Relaxed structures from a DFT study of N2 adsorbed on Si-terminated CoSi2(111)

They can include metastable forms and reference structures, such as a clean host or a free molecule. Learned potentials proposed many of the starting structures, and made any amorphous part.

A slab (Co36N2Si72), relaxed in rev-vdW-DF2 with the first 54 atoms held:
110
Lattice="11.3475 0 0 -5.6737 9.8272 0 0 0 27.5" pbc="T T F"
Si 0 2.184 6
Si 3.783 2.184 6
Si 7.565 2.184 6
Si -1.891 5.46 6
Si 1.891 5.46 6
Si 5.674 5.46 6
Si -3.782 8.735 6
Si 0 8.735 6
Si 3.783 8.735 6
Co 1.891 1.092 6.772
Co 5.674 1.092 6.772
Co 9.456 1.092 6.772
Co 0 4.368 6.772
Co 3.783 4.368 6.772
Co 7.565 4.368 6.772
Co -1.891 7.643 6.772
Co 1.891 7.643 6.772
Co 5.674 7.643 6.772
Si 0 0 7.544
Si 3.783 0 7.544
Si 7.565 0 7.544
Si -1.891 3.276 7.544
Si 1.891 3.276 7.544
Si 5.674 3.276 7.544
Si -3.783 6.552 7.544
Si 0 6.552 7.544
Si 3.783 6.552 7.544
Si 1.891 1.092 9.088
Si 5.674 1.092 9.088
Si 9.456 1.092 9.088
Si 0 4.368 9.088
Si 3.783 4.368 9.088
Si 7.565 4.368 9.088
Si -1.891 7.643 9.088
Si 1.891 7.643 9.088
Si 5.674 7.643 9.088
Co 0 0 9.861
Co 3.783 0 9.861
Co 7.565 0 9.861
Co -1.891 3.276 9.861
Co 1.891 3.276 9.861
Co 5.674 3.276 9.861
Co -3.783 6.552 9.861
Co 0 6.552 9.861
Co 3.783 6.552 9.861
Si 0 2.184 10.633
Si 3.783 2.184 10.633
Si 7.565 2.184 10.633
Si -1.891 5.46 10.633
Si 1.891 5.46 10.633
Si 5.674 5.46 10.633
Si -3.782 8.735 10.633
Si 0 8.735 10.633
Si 3.783 8.735 10.633
Si -1.856 3.255 12.193
Si 1.927 3.255 12.193
Si 5.709 3.255 12.193
Si -3.747 6.53 12.193
Si 0.036 6.531 12.193
Si 3.818 6.53 12.193
Si -5.638 9.806 12.193
Si -1.855 9.806 12.193
Si 1.927 9.806 12.193
Co 0.033 2.165 12.937
Co 3.815 2.165 12.938
Co 7.597 2.165 12.937
Co -1.859 5.441 12.938
Co 1.924 5.441 12.938
Co 5.706 5.441 12.938
Co -3.75 8.716 12.938
Co 0.033 8.716 12.938
Co 3.815 8.716 12.937
Si 1.919 1.076 13.713
Si 5.701 1.076 13.713
Si 9.483 1.076 13.712
Si 0.027 4.352 13.713
Si 3.81 4.352 13.713
Si 7.592 4.352 13.713
Si -1.864 7.627 13.713
Si 1.918 7.627 13.713
Si 5.701 7.627 13.713
Si 0.028 2.167 15.256
Si 3.811 2.167 15.256
Si 7.593 2.167 15.255
Si -1.863 5.443 15.256
Si 1.92 5.443 15.256
Si 5.702 5.443 15.255
Si -3.754 8.718 15.256
Si 0.029 8.718 15.256
Si 3.811 8.718 15.255
Co 1.918 1.076 16.015
Co 5.701 1.076 16.016
Co 9.483 1.076 16.014
Co 0.027 4.351 16.015
Co 3.81 4.352 16.015
Co 7.591 4.352 16.015
Co -1.864 7.627 16.016
Co 1.918 7.627 16.016
Co 5.701 7.627 16.015
Si -1.871 3.263 16.693
Si 1.914 3.263 16.693
Si 5.695 3.263 16.695
Si -3.761 6.539 16.696
Si 0.021 6.538 16.696
Si 3.804 6.539 16.695
Si -5.652 9.813 16.694
Si -1.87 9.815 16.696
Si 1.913 9.815 16.696
N 0.068 1.546 20.069
N -0.297 2.584 20.094

A slab (Co36N2Si72), relaxed in rev-vdW-DF2 with the first 54 atoms held:
110
Lattice="11.3475 0 0 -5.6737 9.8272 0 0 0 27.5" pbc="T T F"
Si 0 2.184 6
Si 3.783 2.184 6
Si 7.565 2.184 6
Si -1.891 5.46 6
Si 1.891 5.46 6
Si 5.674 5.46 6
Si -3.782 8.735 6
Si 0 8.735 6
Si 3.783 8.735 6
Co 1.891 1.092 6.772
Co 5.674 1.092 6.772
Co 9.456 1.092 6.772
Co 0 4.368 6.772
Co 3.783 4.368 6.772
Co 7.565 4.368 6.772
Co -1.891 7.643 6.772
Co 1.891 7.643 6.772
Co 5.674 7.643 6.772
Si 0 0 7.544
Si 3.783 0 7.544
Si 7.565 0 7.544
Si -1.891 3.276 7.544
Si 1.891 3.276 7.544
Si 5.674 3.276 7.544
Si -3.783 6.552 7.544
Si 0 6.552 7.544
Si 3.783 6.552 7.544
Si 1.891 1.092 9.088
Si 5.674 1.092 9.088
Si 9.456 1.092 9.088
Si 0 4.368 9.088
Si 3.783 4.368 9.088
Si 7.565 4.368 9.088
Si -1.891 7.643 9.088
Si 1.891 7.643 9.088
Si 5.674 7.643 9.088
Co 0 0 9.861
Co 3.783 0 9.861
Co 7.565 0 9.861
Co -1.891 3.276 9.861
Co 1.891 3.276 9.861
Co 5.674 3.276 9.861
Co -3.783 6.552 9.861
Co 0 6.552 9.861
Co 3.783 6.552 9.861
Si 0 2.184 10.633
Si 3.783 2.184 10.633
Si 7.565 2.184 10.633
Si -1.891 5.46 10.633
Si 1.891 5.46 10.633
Si 5.674 5.46 10.633
Si -3.782 8.735 10.633
Si 0 8.735 10.633
Si 3.783 8.735 10.633
Si -1.855 3.255 12.193
Si 1.927 3.255 12.193
Si 5.71 3.255 12.193
Si -3.746 6.53 12.193
Si 0.036 6.53 12.193
Si 3.819 6.53 12.193
Si -5.637 9.806 12.193
Si -1.855 9.806 12.193
Si 1.927 9.806 12.193
Co 0.033 2.165 12.938
Co 3.816 2.165 12.938
Co 7.598 2.165 12.938
Co -1.858 5.44 12.938
Co 1.924 5.44 12.938
Co 5.707 5.44 12.938
Co -3.749 8.716 12.938
Co 0.033 8.716 12.938
Co 3.816 8.716 12.937
Si 1.919 1.076 13.713
Si 5.702 1.076 13.713
Si 9.484 1.076 13.712
Si 0.028 4.351 13.713
Si 3.81 4.351 13.713
Si 7.593 4.351 13.713
Si -1.864 7.627 13.713
Si 1.919 7.627 13.712
Si 5.702 7.627 13.712
Si 0.029 2.167 15.255
Si 3.812 2.167 15.255
Si 7.594 2.167 15.256
Si -1.862 5.442 15.257
Si 1.92 5.442 15.255
Si 5.703 5.442 15.256
Si -3.753 8.718 15.256
Si 0.029 8.718 15.255
Si 3.811 8.718 15.256
Co 1.919 1.076 16.015
Co 5.701 1.076 16.015
Co 9.484 1.075 16.014
Co 0.027 4.351 16.016
Co 3.81 4.351 16.015
Co 7.593 4.351 16.016
Co -1.864 7.627 16.016
Co 1.919 7.627 16.014
Co 5.701 7.628 16.014
Si -1.869 3.262 16.696
Si 1.913 3.263 16.695
Si 5.696 3.263 16.696
Si -3.761 6.539 16.696
Si 0.023 6.539 16.696
Si 3.805 6.537 16.693
Si -5.65 9.815 16.692
Si -1.869 9.814 16.695
Si 1.913 9.814 16.694
N 4.021 8.231 20.077
N 3.366 9.116 20.06

A slab (Co36N2Si72), relaxed in rev-vdW-DF2 with the first 54 atoms held:
110
Lattice="11.3475 0 0 -5.6737 9.8272 0 0 0 27.5" pbc="T T F"
Si 0 2.184 6
Si 3.783 2.184 6
Si 7.565 2.184 6
Si -1.891 5.46 6
Si 1.891 5.46 6
Si 5.674 5.46 6
Si -3.782 8.735 6
Si 0 8.735 6
Si 3.783 8.735 6
Co 1.891 1.092 6.772
Co 5.674 1.092 6.772
Co 9.456 1.092 6.772
Co 0 4.368 6.772
Co 3.783 4.368 6.772
Co 7.565 4.368 6.772
Co -1.891 7.643 6.772
Co 1.891 7.643 6.772
Co 5.674 7.643 6.772
Si 0 0 7.544
Si 3.783 0 7.544
Si 7.565 0 7.544
Si -1.891 3.276 7.544
Si 1.891 3.276 7.544
Si 5.674 3.276 7.544
Si -3.783 6.552 7.544
Si 0 6.552 7.544
Si 3.783 6.552 7.544
Si 1.891 1.092 9.088
Si 5.674 1.092 9.088
Si 9.456 1.092 9.088
Si 0 4.368 9.088
Si 3.783 4.368 9.088
Si 7.565 4.368 9.088
Si -1.891 7.643 9.088
Si 1.891 7.643 9.088
Si 5.674 7.643 9.088
Co 0 0 9.861
Co 3.783 0 9.861
Co 7.565 0 9.861
Co -1.891 3.276 9.861
Co 1.891 3.276 9.861
Co 5.674 3.276 9.861
Co -3.783 6.552 9.861
Co 0 6.552 9.861
Co 3.783 6.552 9.861
Si 0 2.184 10.633
Si 3.783 2.184 10.633
Si 7.565 2.184 10.633
Si -1.891 5.46 10.633
Si 1.891 5.46 10.633
Si 5.674 5.46 10.633
Si -3.782 8.735 10.633
Si 0 8.735 10.633
Si 3.783 8.735 10.633
Si -1.855 3.255 12.193
Si 1.927 3.255 12.193
Si 5.71 3.255 12.193
Si -3.746 6.53 12.193
Si 0.036 6.53 12.193
Si 3.819 6.53 12.193
Si -5.637 9.806 12.193
Si -1.855 9.806 12.193
Si 1.927 9.806 12.193
Co 0.033 2.165 12.938
Co 3.816 2.165 12.938
Co 7.598 2.165 12.938
Co -1.858 5.44 12.938
Co 1.924 5.44 12.938
Co 5.707 5.44 12.938
Co -3.749 8.716 12.938
Co 0.033 8.716 12.938
Co 3.816 8.716 12.937
Si 1.919 1.076 13.713
Si 5.702 1.076 13.713
Si 9.484 1.076 13.712
Si 0.028 4.351 13.713
Si 3.81 4.351 13.713
Si 7.593 4.351 13.713
Si -1.863 7.627 13.713
Si 1.919 7.627 13.712
Si 5.702 7.627 13.712
Si 0.029 2.167 15.256
Si 3.812 2.167 15.255
Si 7.594 2.167 15.256
Si -1.862 5.442 15.256
Si 1.92 5.442 15.255
Si 5.703 5.442 15.256
Si -3.753 8.718 15.256
Si 0.029 8.718 15.255
Si 3.811 8.718 15.256
Co 1.919 1.076 16.015
Co 5.701 1.076 16.015
Co 9.484 1.075 16.014
Co 0.027 4.351 16.016
Co 3.81 4.351 16.015
Co 7.593 4.351 16.016
Co -1.864 7.627 16.016
Co 1.919 7.627 16.014
Co 5.701 7.627 16.014
Si -1.869 3.262 16.696
Si 1.913 3.263 16.695
Si 5.696 3.263 16.696
Si -3.761 6.539 16.696
Si 0.023 6.539 16.696
Si 3.804 6.537 16.694
Si -5.65 9.815 16.693
Si -1.869 9.814 16.695
Si 1.912 9.814 16.693
N 3.917 8.138 20.063
N 3.477 9.147 20.078

A slab (Co36N2Si72), relaxed in rev-vdW-DF2 with the first 54 atoms held:
110
Lattice="11.3475 0 0 -5.6737 9.8272 0 0 0 27.5" pbc="T T F"
Si 0 2.184 6
Si 3.783 2.184 6
Si 7.565 2.184 6
Si -1.891 5.46 6
Si 1.891 5.46 6
Si 5.674 5.46 6
Si -3.782 8.735 6
Si 0 8.735 6
Si 3.783 8.735 6
Co 1.891 1.092 6.772
Co 5.674 1.092 6.772
Co 9.456 1.092 6.772
Co 0 4.368 6.772
Co 3.783 4.368 6.772
Co 7.565 4.368 6.772
Co -1.891 7.643 6.772
Co 1.891 7.643 6.772
Co 5.674 7.643 6.772
Si 0 0 7.544
Si 3.783 0 7.544
Si 7.565 0 7.544
Si -1.891 3.276 7.544
Si 1.891 3.276 7.544
Si 5.674 3.276 7.544
Si -3.783 6.552 7.544
Si 0 6.552 7.544
Si 3.783 6.552 7.544
Si 1.891 1.092 9.088
Si 5.674 1.092 9.088
Si 9.456 1.092 9.088
Si 0 4.368 9.088
Si 3.783 4.368 9.088
Si 7.565 4.368 9.088
Si -1.891 7.643 9.088
Si 1.891 7.643 9.088
Si 5.674 7.643 9.088
Co 0 0 9.861
Co 3.783 0 9.861
Co 7.565 0 9.861
Co -1.891 3.276 9.861
Co 1.891 3.276 9.861
Co 5.674 3.276 9.861
Co -3.783 6.552 9.861
Co 0 6.552 9.861
Co 3.783 6.552 9.861
Si 0 2.184 10.633
Si 3.783 2.184 10.633
Si 7.565 2.184 10.633
Si -1.891 5.46 10.633
Si 1.891 5.46 10.633
Si 5.674 5.46 10.633
Si -3.782 8.735 10.633
Si 0 8.735 10.633
Si 3.783 8.735 10.633
Si -1.855 3.255 12.193
Si 1.928 3.255 12.193
Si 5.71 3.255 12.193
Si -3.746 6.53 12.193
Si 0.036 6.531 12.193
Si 3.819 6.531 12.193
Si -5.638 9.806 12.193
Si -1.855 9.806 12.193
Si 1.927 9.806 12.193
Co 0.033 2.165 12.937
Co 3.816 2.165 12.938
Co 7.598 2.165 12.938
Co -1.858 5.441 12.938
Co 1.924 5.441 12.938
Co 5.707 5.44 12.938
Co -3.749 8.716 12.938
Co 0.033 8.716 12.938
Co 3.815 8.716 12.938
Si 1.919 1.076 13.712
Si 5.702 1.076 13.713
Si 9.484 1.076 13.712
Si 0.028 4.352 13.712
Si 3.81 4.352 13.713
Si 7.593 4.352 13.713
Si -1.863 7.627 13.713
Si 1.919 7.627 13.713
Si 5.701 7.627 13.713
Si 0.029 2.167 15.256
Si 3.812 2.167 15.256
Si 7.594 2.167 15.256
Si -1.862 5.443 15.255
Si 1.92 5.443 15.255
Si 5.702 5.443 15.256
Si -3.753 8.718 15.255
Si 0.029 8.719 15.256
Si 3.811 8.719 15.256
Co 1.918 1.076 16.014
Co 5.701 1.076 16.016
Co 9.484 1.077 16.014
Co 0.027 4.352 16.014
Co 3.81 4.352 16.015
Co 7.592 4.352 16.015
Co -1.864 7.628 16.016
Co 1.918 7.628 16.016
Co 5.701 7.627 16.015
Si -1.87 3.264 16.693
Si 1.914 3.264 16.694
Si 5.695 3.263 16.695
Si -3.76 6.539 16.695
Si 0.022 6.538 16.696
Si 3.804 6.539 16.695
Si -5.651 9.813 16.692
Si -1.87 9.815 16.696
Si 1.914 9.815 16.696
N 0.578 2.455 20.046
N -0.443 2.046 20.088

A slab (Co36N2Si72), relaxed in rev-vdW-DF2 with the first 54 atoms held:
110
Lattice="11.3475 0 0 -5.6737 9.8272 0 0 0 27.5" pbc="T T F"
Si 0 2.184 6
Si 3.783 2.184 6
Si 7.565 2.184 6
Si -1.891 5.46 6
Si 1.891 5.46 6
Si 5.674 5.46 6
Si -3.782 8.735 6
Si 0 8.735 6
Si 3.783 8.735 6
Co 1.891 1.092 6.772
Co 5.674 1.092 6.772
Co 9.456 1.092 6.772
Co 0 4.368 6.772
Co 3.783 4.368 6.772
Co 7.565 4.368 6.772
Co -1.891 7.643 6.772
Co 1.891 7.643 6.772
Co 5.674 7.643 6.772
Si 0 0 7.544
Si 3.783 0 7.544
Si 7.565 0 7.544
Si -1.891 3.276 7.544
Si 1.891 3.276 7.544
Si 5.674 3.276 7.544
Si -3.783 6.552 7.544
Si 0 6.552 7.544
Si 3.783 6.552 7.544
Si 1.891 1.092 9.088
Si 5.674 1.092 9.088
Si 9.456 1.092 9.088
Si 0 4.368 9.088
Si 3.783 4.368 9.088
Si 7.565 4.368 9.088
Si -1.891 7.643 9.088
Si 1.891 7.643 9.088
Si 5.674 7.643 9.088
Co 0 0 9.861
Co 3.783 0 9.861
Co 7.565 0 9.861
Co -1.891 3.276 9.861
Co 1.891 3.276 9.861
Co 5.674 3.276 9.861
Co -3.783 6.552 9.861
Co 0 6.552 9.861
Co 3.783 6.552 9.861
Si 0 2.184 10.633
Si 3.783 2.184 10.633
Si 7.565 2.184 10.633
Si -1.891 5.46 10.633
Si 1.891 5.46 10.633
Si 5.674 5.46 10.633
Si -3.782 8.735 10.633
Si 0 8.735 10.633
Si 3.783 8.735 10.633
Si -1.854 3.255 12.193
Si 1.928 3.254 12.193
Si 5.71 3.255 12.193
Si -3.746 6.53 12.193
Si 0.037 6.53 12.193
Si 3.819 6.53 12.193
Si -5.637 9.806 12.193
Si -1.854 9.806 12.193
Si 1.928 9.806 12.193
Co 0.034 2.165 12.938
Co 3.816 2.164 12.938
Co 7.599 2.165 12.938
Co -1.857 5.44 12.938
Co 1.925 5.44 12.938
Co 5.708 5.44 12.938
Co -3.748 8.716 12.938
Co 0.034 8.716 12.938
Co 3.816 8.716 12.937
Si 1.92 1.076 13.713
Si 5.702 1.076 13.713
Si 9.485 1.076 13.712
Si 0.028 4.351 13.713
Si 3.811 4.351 13.713
Si 7.594 4.351 13.713
Si -1.863 7.627 13.713
Si 1.92 7.627 13.712
Si 5.702 7.627 13.712
Si 0.03 2.167 15.256
Si 3.813 2.167 15.255
Si 7.595 2.167 15.256
Si -1.861 5.442 15.257
Si 1.921 5.442 15.255
Si 5.704 5.442 15.256
Si -3.752 8.718 15.256
Si 0.03 8.718 15.255
Si 3.812 8.718 15.256
Co 1.921 1.076 16.015
Co 5.702 1.076 16.015
Co 9.485 1.075 16.014
Co 0.028 4.351 16.016
Co 3.811 4.351 16.015
Co 7.593 4.351 16.016
Co -1.863 7.627 16.016
Co 1.92 7.627 16.014
Co 5.702 7.627 16.014
Si -1.868 3.261 16.696
Si 1.914 3.263 16.695
Si 5.697 3.262 16.696
Si -3.76 6.539 16.696
Si 0.024 6.539 16.696
Si 3.805 6.537 16.693
Si -5.649 9.815 16.692
Si -1.868 9.814 16.695
Si 1.914 9.814 16.694
N 4.042 8.219 20.074
N 3.419 9.126 20.055
